Relaxed surfaces of NiP2 (Pbca)

Miller indices refer to the conventional cell with roughly a = 10.9 Å, b = 5.4 Å, c = 5.5 Å. A slab's termination, or an adsorbate's site, needn't be the most stable one. Unless it was free, the lattice is the bulk crystal's, which may come from another functional.

A (100) slab (8 Ni and 16 P atoms), relaxed in r2SCAN:
24
Lattice="5.4406 0 0 0 5.5041 0 0 0 23.2959" pbc="T T F"
P 2.027 0.013 7.274
P 0.694 2.765 7.274
Ni 0.037 0.778 7.848
Ni 2.683 3.53 7.848
P 3.398 1.473 8.071
P 4.762 4.225 8.071
P 0.7 1.306 9.817
P 2.021 4.058 9.817
Ni 2.742 2.015 10.322
Ni 5.419 4.768 10.322
P 4.795 2.68 10.872
P 3.366 5.432 10.872
P 2.075 2.68 12.424
P 0.645 5.432 12.424
Ni 0.022 2.015 12.974
Ni 2.698 4.768 12.974
P 3.42 1.306 13.479
P 4.741 4.058 13.479
P 0.678 1.473 15.225
P 2.042 4.225 15.225
Ni 2.758 0.778 15.448
Ni 5.403 3.53 15.448
P 4.747 0.013 16.022
P 3.414 2.765 16.022

A (001) slab (16 Ni and 32 P atoms), relaxed in r2SCAN:
48
Lattice="5.4406 0 0 0 10.8711 0 0 0 24.1783" pbc="T T F"
P 1.927 2.085 7.268
P 4.647 3.35 7.268
Ni 5.421 1.339 7.739
Ni 2.701 4.097 7.739
P 3.432 6.195 7.678
P 0.712 10.111 7.678
P 3.37 0.701 8.172
P 0.649 4.735 8.172
Ni 5.379 6.798 8.475
Ni 2.658 9.508 8.475
P 2.064 7.387 8.916
P 4.784 8.92 8.916
P 0.677 1.961 9.745
P 3.398 3.475 9.745
Ni 2.739 1.355 10.353
Ni 0.018 4.081 10.353
P 4.679 6.174 10.427
P 1.959 10.132 10.427
P 4.787 0.75 11.013
P 2.067 4.686 11.013
Ni 2.653 6.839 11.12
Ni 5.373 9.468 11.12
P 0.567 7.368 11.693
P 3.287 8.939 11.693
P 2.154 1.932 12.485
P 4.874 3.503 12.485
Ni 0.068 1.403 13.058
Ni 2.788 4.032 13.058
P 3.374 6.185 13.165
P 0.654 10.122 13.165
P 3.482 0.739 13.751
P 0.762 4.697 13.751
Ni 5.422 6.79 13.825
Ni 2.702 9.517 13.825
P 2.043 7.396 14.434
P 4.763 8.911 14.434
P 0.656 1.951 15.262
P 3.376 3.484 15.262
Ni 2.782 1.363 15.703
Ni 0.062 4.073 15.703
P 4.791 6.136 16.007
P 2.071 10.17 16.007
Ni 2.739 6.774 16.44
Ni 0.019 9.532 16.44
P 4.729 0.76 16.5
P 2.008 4.676 16.5
P 0.793 7.521 16.91
P 3.514 8.786 16.91
